Relaxed structures: P42/mnm CrO2(110) on Fm-3m TiC(100)

1 cell of CrO2(110) on 2 of TiC(100), with [001] along [011]; the film is strained by +5.0% and −1.8% in the plane and −1.7% along its normal. The learned potential PET-MAD placed the film on the substrate, for up to three pairs of terminations. DFT then relaxed up to 6 Å on each side of the interface, with the rest of the substrate held and the rest of the film rigid, and the same atoms of each slab alone.

The interface (12 C, 8 Cr, 16 O and 12 Ti atoms), relaxed in r2SCAN+rVV10:
48
Lattice="3.0589 0 0 0 6.1178 0 0 0 38.4" pbc="T T F"
C 3.058 0 7.363
C 3.058 3.059 7.363
Ti 1.528 1.53 7.464
Ti 1.528 4.589 7.464
C 1.528 1.529 9.536
C 1.528 4.588 9.536
Ti 3.058 0.002 9.553
Ti 3.058 3.061 9.553
Ti 1.528 1.532 11.697
C 3.059 3.058 11.69
Ti 1.528 4.591 11.697
C 3.059 6.117 11.69
C 1.53 1.529 13.866
Ti 0 3.048 13.857
C 1.53 4.588 13.859
Ti 0 6.113 13.851
Ti 1.53 1.533 16.018
C 0.001 3.047 16.032
Ti 1.53 4.555 15.989
C 0.001 6.103 16.021
Ti 0.002 5.99 18.107
C 1.53 1.422 18.16
Ti 0.001 3.066 18.238
C 1.531 4.552 18.184
O 1.533 2.06 19.395
O 0.003 0.056 20.199
O 0.003 3.709 20.47
Cr 1.532 4.915 20.555
Cr 0.006 1.859 20.853
O 1.535 1.803 21.896
O 1.533 4.996 22.441
O 0.005 3.101 23.701
Cr 0.003 4.967 23.693
O 0.005 0.702 23.754
Cr 1.537 1.898 23.789
O 1.534 4.96 24.938
O 1.534 1.902 25.583
O 0.005 0.05 26.791
Cr 0.005 1.902 26.791
O 0.005 3.753 26.791
Cr 1.534 4.96 26.791
O 1.534 1.902 28
O 1.534 4.96 28.644
O 0.005 0.694 29.853
Cr 1.534 1.902 29.853
O 0.005 3.109 29.853
Cr 0.005 4.96 29.853
O 1.534 4.96 31.062

The strained slab of P42/mnm CrO2(110) alone (8 Cr and 16 O atoms), relaxed in r2SCAN+rVV10:
24
Lattice="3.0589 0 0 0 6.1178 0 0 0 25.6" pbc="T T F"
O 1.577 1.962 7.034
Cr 2.985 1.962 8.04
O 0.042 0.075 8.112
O 0.042 3.85 8.112
Cr 1.577 5.021 8.339
O 1.562 1.963 9.388
O 1.581 5.021 10.095
Cr 1.583 1.962 11.227
O 0.05 0.763 11.259
O 0.05 3.162 11.258
Cr 0.048 5.021 11.317
O 1.579 5.021 12.478
O 1.579 1.962 13.122
O 0.05 0.111 14.331
Cr 0.05 1.962 14.331
O 0.05 3.814 14.331
Cr 1.579 5.021 14.331
O 1.579 1.962 15.54
O 1.579 5.021 16.184
O 0.05 0.755 17.393
Cr 1.579 1.962 17.393
O 0.05 3.17 17.393
Cr 0.05 5.021 17.393
O 1.579 5.021 18.601
